Relaxed structures from a DFT study of Sn(NMe2)4 adsorbed on β-Si3N4(0001) with 6.0 OH and 6.0 NH per nm²

They can include metastable forms and reference structures, such as a clean host or a free molecule. Learned potentials proposed many of the starting structures, and made any amorphous part.

A slab (C8H60N64O9Si45Sn), relaxed in r2SCAN+rVV10 with the first 60 atoms held:
187
Lattice="13.1581 0 0 -6.5791 11.3953 0 0 0 32" pbc="T T F"
H 10.907 0.976 5
H 6.859 1.361 5
H 1.971 1.461 5
H 4.328 4.775 5
H 0.28 5.159 5
H 8.55 5.26 5
H -2.251 8.573 5
H 6.859 8.957 5
H 1.971 9.058 5
H 4.546 1.866 5.36
H -0.657 2.727 5.36
H 9.268 3.005 5.359
H -2.033 5.664 5.36
H 5.922 6.525 5.36
H 2.689 6.803 5.359
H 4.546 9.463 5.36
H -0.657 10.323 5.36
H -3.89 10.602 5.359
N 8.772 0 6.197
Si 10.487 0.212 6.197
Si 7.731 1.379 6.197
Si 1.52 2.207 6.197
N -0.203 2.392 6.197
N 4.609 2.426 6.197
N 8.752 2.779 6.197
N 2.193 3.798 6.197
Si 3.908 4.011 6.197
Si 1.152 5.177 6.197
Si 8.099 6.006 6.197
N -1.97 6.225 6.197
N 6.376 6.191 6.197
N 2.173 6.577 6.197
N -4.386 7.597 6.197
Si -2.672 7.809 6.197
Si 7.731 8.975 6.197
Si 1.52 9.804 6.197
N -0.203 9.989 6.197
N 4.609 10.023 6.197
N -4.406 10.375 6.197
N 4.386 0 7.649
N 10.985 1.02 7.649
N 1.97 1.372 7.649
N 6.782 1.406 7.649
Si 5.059 1.591 7.649
Si -1.152 2.42 7.649
Si 9.251 3.586 7.649
N -2.193 3.799 7.649
N 4.406 4.818 7.649
N 0.203 5.205 7.649
N 8.549 5.171 7.649
Si -1.52 5.389 7.649
Si 5.427 6.218 7.649
Si 2.672 7.384 7.649
N 4.386 7.597 7.649
N -2.173 8.617 7.649
N 1.97 8.969 7.649
N 6.782 9.003 7.649
Si 5.059 9.188 7.649
Si -1.152 10.017 7.649
Si -3.908 11.183 7.649
Si 10.487 0.202 9.101
Si 7.737 1.39 9.098
Si 1.517 2.215 9.099
N -0.214 2.392 9.101
N 4.621 2.414 9.098
N 8.763 2.789 9.097
N 2.195 3.807 9.114
Si 3.914 3.999 9.098
Si 1.157 5.191 9.1
Si 8.084 6.006 9.099
N -1.966 6.204 9.101
N 6.359 6.194 9.098
N 2.184 6.591 9.098
N -4.384 7.594 9.123
Si -2.663 7.793 9.102
Si 7.74 8.983 9.096
Si 1.499 9.805 9.097
N -0.225 9.991 9.103
N 4.611 10.009 9.099
N -4.398 10.388 9.099
N 2.188 11.393 9.121
N 2.006 1.41 10.543
N 4.423 4.793 10.549
N 1.938 8.97 10.55
N 6.791 8.988 10.539
N 10.976 1.001 10.555
N 6.8 1.43 10.553
Si 5.075 1.587 10.561
Si -1.154 2.398 10.567
Si 9.249 3.601 10.557
N 0.217 5.232 10.553
N 8.514 5.168 10.552
Si -1.505 5.38 10.567
Si 5.414 6.207 10.559
Si 2.662 7.4 10.559
N -2.166 8.587 10.558
Si 5.078 9.18 10.554
Si -1.176 10 10.566
Si -3.917 11.207 10.56
N 4.388 0.003 10.654
N 10.965 3.792 10.653
N 4.381 7.597 10.659
N -0.136 2.389 11.93
N -4.436 10.323 11.915
Si 10.478 0.226 12.021
Si 7.736 1.354 12.013
Si 1.545 2.213 12.015
N 4.577 2.443 11.978
N 8.768 2.728 11.97
Si 3.893 4.022 12.014
Si 1.146 5.153 12.02
Si 8.109 6.01 12.018
N -2.026 6.24 11.966
N 6.404 6.221 11.972
N 2.183 6.533 11.966
Si -2.698 7.827 12.033
Si 7.732 8.958 12.005
Si 1.523 9.809 12.01
N -0.178 10.013 11.974
N 4.564 10.03 11.975
N 2.2 3.809 12.135
N 8.761 7.589 12.166
N 2.19 11.383 12.151
H 4.094 1.821 12.625
H 9.563 2.614 12.6
H -2.477 5.614 12.633
H 2.965 6.421 12.611
H 6.108 6.954 12.617
H 4.048 9.399 12.589
H -0.488 10.727 12.633
H -0.657 2.443 12.797
H -4.077 10.692 12.786
H 5.969 9.559 13.09
H 6.015 1.961 13.202
H 8.457 4.199 13.175
H 5.276 5.216 13.206
H -0.545 5.809 13.224
H 1.884 8.008 13.187
H -1.298 8.973 13.243
O 10.963 1.127 13.278
O 6.757 1.341 13.325
O 2.088 1.362 13.291
O 4.367 4.886 13.321
O 8.605 5.152 13.317
O 2.043 8.963 13.315
O 6.725 8.969 13.299
O 0.203 5.2 13.351
O -2.202 8.637 13.357
H 1.548 1.327 14.139
H 10.846 0.783 14.247
H -1.752 4.032 14.229
H 10.166 2.953 14.886
C 10.854 3.76 15.139
H 3.688 9.794 15.17
H 5.441 10.043 15.193
H -5.671 10.397 15.286
H -4.025 11.011 15.294
H 10.251 4.628 15.433
C 4.511 10.273 15.712
H 8.762 0.209 15.759
N 10.86 0.326 15.75
N 1.109 1.059 15.755
H 3.049 1.859 15.807
C -4.991 11.067 15.81
H 0.037 4.901 15.963
H 1.779 3.007 16.231
N -1.438 3.38 16.24
C 2.103 1.971 16.347
C 9.566 0.611 16.386
Sn -0.771 1.509 16.537
H 9.415 1.687 16.487
C -0.633 4.49 16.73
H 4.554 9.826 16.715
H -4.832 10.693 16.829
H -1.295 5.301 17.06
H 9.486 0.155 17.381
H 2.289 1.775 17.411
H -0.039 4.176 17.591
H 0.953 0.05 18.632
N -0.573 1.49 18.556
H 10.997 2.838 18.802
C 0.144 0.442 19.249
C 11.527 2.067 19.364
H 6.081 10.992 19.544
H 10.792 1.319 19.704
H 0.597 0.84 20.168
H -1.205 2.535 20.261

A slab (C8H60N64O9Si45Sn), relaxed in r2SCAN+rVV10 with the first 60 atoms held:
187
Lattice="13.1581 0 0 -6.5791 11.3953 0 0 0 32" pbc="T T F"
H 10.907 0.976 5
H 6.859 1.361 5
H 1.971 1.461 5
H 4.328 4.775 5
H 0.28 5.159 5
H 8.55 5.26 5
H -2.251 8.573 5
H 6.859 8.957 5
H 1.971 9.058 5
H 4.546 1.866 5.36
H -0.657 2.727 5.36
H 9.268 3.005 5.359
H -2.033 5.664 5.36
H 5.922 6.525 5.36
H 2.689 6.803 5.359
H 4.546 9.463 5.36
H -0.657 10.323 5.36
H -3.89 10.602 5.359
N 8.772 0 6.197
Si 10.487 0.212 6.197
Si 7.731 1.379 6.197
Si 1.52 2.207 6.197
N -0.203 2.392 6.197
N 4.609 2.426 6.197
N 8.752 2.779 6.197
N 2.193 3.798 6.197
Si 3.908 4.011 6.197
Si 1.152 5.177 6.197
Si 8.099 6.006 6.197
N -1.97 6.225 6.197
N 6.376 6.191 6.197
N 2.173 6.577 6.197
N -4.386 7.597 6.197
Si -2.672 7.809 6.197
Si 7.731 8.975 6.197
Si 1.52 9.804 6.197
N -0.203 9.989 6.197
N 4.609 10.023 6.197
N -4.406 10.375 6.197
N 4.386 0 7.649
N 10.985 1.02 7.649
N 1.97 1.372 7.649
N 6.782 1.406 7.649
Si 5.059 1.591 7.649
Si -1.152 2.42 7.649
Si 9.251 3.586 7.649
N -2.193 3.799 7.649
N 4.406 4.818 7.649
N 0.203 5.205 7.649
N 8.549 5.171 7.649
Si -1.52 5.389 7.649
Si 5.427 6.218 7.649
Si 2.672 7.384 7.649
N 4.386 7.597 7.649
N -2.173 8.617 7.649
N 1.97 8.969 7.649
N 6.782 9.003 7.649
Si 5.059 9.188 7.649
Si -1.152 10.017 7.649
Si -3.908 11.183 7.649
Si 10.487 0.202 9.101
Si 7.737 1.39 9.098
Si 1.517 2.215 9.1
N -0.214 2.393 9.101
N 4.621 2.414 9.098
N 8.763 2.789 9.097
N 2.195 3.807 9.114
Si 3.914 3.999 9.098
Si 1.157 5.191 9.1
Si 8.084 6.006 9.099
N -1.967 6.204 9.101
N 6.359 6.194 9.098
N 2.184 6.591 9.098
N -4.384 7.594 9.123
Si -2.663 7.793 9.102
Si 7.739 8.983 9.096
Si 1.499 9.805 9.097
N -0.225 9.991 9.103
N 4.611 10.009 9.099
N -4.398 10.388 9.099
N 2.188 11.393 9.121
N 2.006 1.41 10.544
N 4.423 4.793 10.549
N 1.938 8.97 10.55
N 6.791 8.988 10.539
N 10.976 1.001 10.554
N 6.8 1.43 10.553
Si 5.075 1.587 10.56
Si -1.154 2.399 10.567
Si 9.249 3.601 10.557
N 0.217 5.232 10.553
N 8.514 5.168 10.552
Si -1.505 5.38 10.567
Si 5.414 6.207 10.559
Si 2.662 7.4 10.559
N -2.167 8.587 10.558
Si 5.078 9.18 10.554
Si -1.176 10 10.566
Si -3.917 11.208 10.56
N 4.388 0.003 10.654
N 10.964 3.792 10.653
N 4.381 7.597 10.659
N -0.136 2.389 11.929
N -4.436 10.324 11.915
Si 10.478 0.226 12.02
Si 7.736 1.354 12.013
Si 1.544 2.213 12.015
N 4.576 2.443 11.978
N 8.768 2.728 11.97
Si 3.893 4.022 12.014
Si 1.146 5.153 12.021
Si 8.109 6.01 12.018
N -2.026 6.24 11.966
N 6.403 6.221 11.972
N 2.183 6.533 11.966
Si -2.698 7.827 12.033
Si 7.732 8.958 12.005
Si 1.523 9.809 12.01
N -0.178 10.013 11.974
N 4.564 10.03 11.975
N 2.2 3.809 12.135
N 8.761 7.59 12.166
N 2.19 11.383 12.151
H 4.094 1.821 12.626
H 9.563 2.614 12.599
H -2.476 5.614 12.633
H 2.965 6.421 12.611
H 6.108 6.954 12.617
H 4.048 9.4 12.589
H -0.488 10.727 12.632
H -0.659 2.439 12.796
H -4.074 10.69 12.787
H 5.97 9.559 13.091
H 6.016 1.961 13.203
H 8.457 4.199 13.174
H 5.276 5.216 13.205
H -0.544 5.811 13.226
H 1.884 8.008 13.186
H -1.298 8.973 13.243
O 10.963 1.129 13.276
O 6.757 1.34 13.325
O 2.085 1.363 13.293
O 4.367 4.886 13.321
O 8.604 5.152 13.317
O 2.043 8.963 13.315
O 6.725 8.969 13.3
O 0.203 5.201 13.352
O -2.202 8.638 13.357
H 1.541 1.331 14.138
H 10.844 0.782 14.246
H -1.759 4.042 14.241
H 10.158 2.951 14.874
C 10.838 3.76 15.142
H 3.687 9.789 15.154
H 5.44 10.042 15.197
H -5.671 10.407 15.293
H -4.028 11.031 15.309
H 10.226 4.622 15.435
H 8.752 0.207 15.723
N 10.85 0.322 15.742
C 4.504 10.27 15.706
N 1.094 1.071 15.759
H 3.028 1.886 15.812
C -4.997 11.082 15.819
H 0.002 4.908 15.994
H 1.749 3.025 16.23
N -1.465 3.377 16.25
C 2.08 1.991 16.35
C 9.548 0.606 16.362
Sn -0.789 1.507 16.54
H 9.395 1.681 16.467
H 4.536 9.823 16.708
C -0.67 4.488 16.753
H -4.843 10.711 16.84
H -1.339 5.293 17.085
H 9.454 0.145 17.354
H 2.266 1.8 17.415
H -0.079 4.172 17.616
H 0.956 0.073 18.645
N -0.599 1.482 18.561
H 10.946 2.799 18.799
C 0.131 0.443 19.255
C 11.482 2.032 19.361
H 6.082 10.978 19.536
H 10.757 1.27 19.687
H 0.563 0.844 20.182
H -1.268 2.501 20.267

A slab (C8H60N64O9Si45Sn), relaxed in r2SCAN+rVV10 with the first 60 atoms held:
187
Lattice="13.1581 0 0 -6.5791 11.3953 0 0 0 32" pbc="T T F"
H 10.907 0.976 5
H 6.859 1.361 5
H 1.971 1.461 5
H 4.328 4.775 5
H 0.28 5.159 5
H 8.55 5.26 5
H -2.251 8.573 5
H 6.859 8.957 5
H 1.971 9.058 5
H 4.546 1.866 5.36
H -0.657 2.727 5.36
H 9.268 3.005 5.359
H -2.033 5.664 5.36
H 5.922 6.525 5.36
H 2.689 6.803 5.359
H 4.546 9.463 5.36
H -0.657 10.323 5.36
H -3.89 10.602 5.359
N 8.772 0 6.197
Si 10.487 0.212 6.197
Si 7.731 1.379 6.197
Si 1.52 2.207 6.197
N -0.203 2.392 6.197
N 4.609 2.426 6.197
N 8.752 2.779 6.197
N 2.193 3.798 6.197
Si 3.908 4.011 6.197
Si 1.152 5.177 6.197
Si 8.099 6.006 6.197
N -1.97 6.225 6.197
N 6.376 6.191 6.197
N 2.173 6.577 6.197
N -4.386 7.597 6.197
Si -2.672 7.809 6.197
Si 7.731 8.975 6.197
Si 1.52 9.804 6.197
N -0.203 9.989 6.197
N 4.609 10.023 6.197
N -4.406 10.375 6.197
N 4.386 0 7.649
N 10.985 1.02 7.649
N 1.97 1.372 7.649
N 6.782 1.406 7.649
Si 5.059 1.591 7.649
Si -1.152 2.42 7.649
Si 9.251 3.586 7.649
N -2.193 3.799 7.649
N 4.406 4.818 7.649
N 0.203 5.205 7.649
N 8.549 5.171 7.649
Si -1.52 5.389 7.649
Si 5.427 6.218 7.649
Si 2.672 7.384 7.649
N 4.386 7.597 7.649
N -2.173 8.617 7.649
N 1.97 8.969 7.649
N 6.782 9.003 7.649
Si 5.059 9.188 7.649
Si -1.152 10.017 7.649
Si -3.908 11.183 7.649
Si 10.482 0.207 9.101
Si 7.737 1.391 9.098
Si 1.509 2.211 9.095
N -0.218 2.394 9.099
N 4.616 2.411 9.099
N 8.755 2.795 9.098
N 2.195 3.802 9.123
Si 3.915 3.999 9.1
Si 1.161 5.192 9.101
Si 8.085 6.005 9.098
N -1.962 6.205 9.102
N 6.36 6.195 9.099
N 2.191 6.589 9.099
N -4.383 7.593 9.121
Si -2.663 7.792 9.096
Si 7.739 8.98 9.103
Si 1.504 9.803 9.098
N -0.221 9.993 9.097
N 4.617 10.016 9.101
N -4.396 10.385 9.1
N 2.184 11.393 9.117
N 10.934 1.032 10.547
N 1.983 1.389 10.536
N -2.159 8.589 10.547
N 1.939 8.966 10.548
N 6.796 1.431 10.552
Si 5.075 1.586 10.56
Si -1.169 2.4 10.559
Si 9.244 3.602 10.56
N 4.425 4.792 10.554
N 0.224 5.224 10.555
N 8.518 5.174 10.553
Si -1.496 5.375 10.563
Si 5.416 6.212 10.56
Si 2.675 7.403 10.562
N 6.804 9.005 10.561
Si 5.081 9.201 10.568
Si -1.161 10.001 10.557
Si -3.911 11.203 10.555
N 10.959 3.798 10.65
N 4.394 7.604 10.654
N -2.191 11.391 10.661
N -0.145 2.387 11.914
N 4.575 10.088 11.928
Si 10.47 0.24 12.024
Si 7.728 1.357 12.017
Si 1.532 2.215 12.002
N 4.569 2.438 11.974
N 8.753 2.739 11.977
Si 3.896 4.019 12.019
Si 1.147 5.148 12.029
Si 8.119 6.024 12.014
N -2.008 6.233 11.97
N 6.413 6.232 11.973
N 2.195 6.516 11.958
Si -2.679 7.81 12.007
Si 7.722 8.964 12.03
Si 1.543 9.804 12.017
N -0.169 10.021 11.963
N -4.391 10.336 11.98
N -4.374 7.603 12.148
N 2.2 3.792 12.168
N 2.18 11.39 12.154
H 4.078 1.814 12.615
H 9.538 2.628 12.62
H -2.47 5.609 12.63
H 2.964 6.436 12.623
H 6.106 6.953 12.625
H -3.585 10.206 12.592
H -0.463 10.753 12.608
H -0.656 2.425 12.788
H 4.731 9.582 12.79
H 1.887 0.388 13.094
H 6.002 1.962 13.205
H 8.46 4.227 13.198
H 5.289 5.212 13.196
H -0.551 5.807 13.218
H 1.823 7.983 13.176
H -1.286 9.018 13.171
O 10.939 1.148 13.291
O 2.034 1.337 13.293
O 6.742 1.34 13.324
O 4.383 4.878 13.323
O 8.623 5.18 13.323
O -2.193 8.68 13.306
O 1.968 8.934 13.328
O 6.715 8.939 13.306
O 0.197 5.201 13.35
H 11.044 0.724 14.217
H 6.985 9.399 14.175
H 0.829 3.047 14.718
H 3.026 10.216 14.924
H -3.781 9.451 14.983
H 4.64 9.509 14.99
H -0.836 2.604 15.12
H -4.137 11.181 15.182
C 0.132 2.877 15.544
C 3.935 10.152 15.525
C -4.286 10.19 15.614
N 11.09 0.094 15.713
N 7.436 9.873 15.691
H 7.81 7.811 15.751
H 9.229 1.055 15.869
H 2.683 2.12 16.044
H 0.009 3.835 16.066
H 6.212 8.274 16.34
C 7.265 8.562 16.333
C 10.152 0.949 16.45
N 0.616 1.859 16.458
H 3.671 9.665 16.474
Sn 12.966 0.039 16.594
H 10.579 1.943 16.598
H -3.8 10.165 16.599
C 1.98 2.095 16.888
H 9.887 0.533 17.432
H 2.05 3.063 17.403
H 7.647 8.542 17.362
H 2.31 1.324 17.589
H 5.495 9.107 18.381
N 6.314 11.039 18.59
H 0.271 1.613 19.093
C 5.511 9.938 19.087
H 4.468 10.228 19.291
C -0.27 0.765 19.512
H 11.87 1.105 19.762
H 5.93 9.559 20.029
H 0.218 0.478 20.453

A slab (H36N60O9Si45), relaxed in r2SCAN+rVV10 with the first 60 atoms held:
150
Lattice="13.1581 0 0 -6.5791 11.3953 0 0 0 25" pbc="T T F"
H 10.907 0.976 5
H 6.859 1.361 5
H 1.971 1.461 5
H 4.328 4.775 5
H 0.28 5.159 5
H 8.55 5.26 5
H -2.251 8.573 5
H 6.859 8.957 5
H 1.971 9.058 5
H 4.546 1.866 5.36
H -0.657 2.727 5.36
H 9.268 3.005 5.359
H -2.033 5.664 5.36
H 5.922 6.525 5.36
H 2.689 6.803 5.359
H 4.546 9.463 5.36
H -0.657 10.323 5.36
H -3.89 10.602 5.359
N 8.772 0 6.197
Si 10.487 0.212 6.197
Si 7.731 1.379 6.197
Si 1.52 2.207 6.197
N -0.203 2.392 6.197
N 4.609 2.426 6.197
N 8.752 2.779 6.197
N 2.193 3.798 6.197
Si 3.908 4.011 6.197
Si 1.152 5.177 6.197
Si 8.099 6.006 6.197
N -1.97 6.225 6.197
N 6.376 6.191 6.197
N 2.173 6.577 6.197
N -4.386 7.597 6.197
Si -2.672 7.809 6.197
Si 7.731 8.975 6.197
Si 1.52 9.804 6.197
N -0.203 9.989 6.197
N 4.609 10.023 6.197
N -4.406 10.375 6.197
N 4.386 0 7.649
N 10.985 1.02 7.649
N 1.97 1.372 7.649
N 6.782 1.406 7.649
Si 5.059 1.591 7.649
Si -1.152 2.42 7.649
Si 9.251 3.586 7.649
N -2.193 3.799 7.649
N 4.406 4.818 7.649
N 0.203 5.205 7.649
N 8.549 5.171 7.649
Si -1.52 5.389 7.649
Si 5.427 6.218 7.649
Si 2.672 7.384 7.649
N 4.386 7.597 7.649
N -2.173 8.617 7.649
N 1.97 8.969 7.649
N 6.782 9.003 7.649
Si 5.059 9.188 7.649
Si -1.152 10.017 7.649
Si -3.908 11.183 7.649
Si 10.484 0.205 9.099
Si 7.737 1.389 9.096
Si 1.509 2.211 9.097
N -0.219 2.392 9.1
N 4.614 2.409 9.099
N 8.759 2.792 9.096
N 2.193 3.801 9.117
Si 3.913 3.997 9.098
Si 1.161 5.192 9.101
Si 8.085 6.008 9.095
N -1.963 6.205 9.102
N 6.361 6.196 9.096
N 2.189 6.591 9.101
N -4.383 7.596 9.121
Si -2.661 7.792 9.098
Si 7.741 8.983 9.099
Si 1.504 9.802 9.101
N -0.222 9.991 9.1
N 4.618 10.014 9.102
N -4.397 10.387 9.101
N 2.187 11.392 9.118
N 10.948 1.027 10.546
N 1.976 1.388 10.54
N 6.794 1.427 10.547
N 4.421 4.791 10.547
N 8.524 5.174 10.545
Si 5.073 1.585 10.562
Si -1.161 2.404 10.564
Si 9.247 3.603 10.555
N 0.223 5.223 10.553
Si -1.494 5.379 10.566
Si 5.413 6.204 10.555
Si 2.669 7.401 10.568
N -2.16 8.589 10.55
N 1.945 8.97 10.552
N 6.8 9.003 10.556
Si 5.077 9.193 10.567
Si -1.16 10 10.565
Si -3.914 11.206 10.561
N 10.963 3.798 10.658
N 4.391 7.599 10.66
N -2.192 11.39 10.666
N -0.147 2.377 11.927
N 4.593 10.087 11.933
Si 10.467 0.228 12.001
Si 7.724 1.359 12.01
Si 1.536 2.215 12.012
N 4.573 2.442 11.973
N 8.746 2.742 11.965
Si 3.894 4.02 12.015
Si 1.148 5.145 12.028
Si 8.12 6.013 12.007
N -2.004 6.239 11.971
N 6.416 6.216 11.96
N 2.181 6.523 11.965
Si -2.677 7.813 12.015
Si 7.736 8.953 12.003
Si 1.548 9.805 12.025
N -0.162 10.011 11.969
N -4.404 10.328 11.969
N 8.765 0.001 12.15
N 2.201 3.794 12.146
N -4.376 7.594 12.152
H 4.092 1.823 12.626
H 9.531 2.65 12.607
H -2.448 5.616 12.644
H 2.944 6.447 12.637
H 6.095 6.931 12.609
H -3.628 10.245 12.625
H -0.466 10.727 12.629
H -0.615 2.605 12.796
H 4.604 9.549 12.791
H 6.014 1.959 13.232
H 8.439 4.231 13.222
H 5.286 5.192 13.216
H -1.313 9.004 13.241
H 1.82 0.451 13.26
O 10.932 1.133 13.303
O 6.752 1.333 13.323
O 2.06 1.388 13.321
O 4.37 4.885 13.317
O 8.622 5.181 13.321
H -0.526 5.788 13.275
H 1.855 8.034 13.268
O -2.228 8.684 13.323
O 6.716 8.91 13.304
O 2.03 8.985 13.347
O 0.198 5.15 13.35
H 10.466 0.902 14.113
H 7.147 8.614 14.111
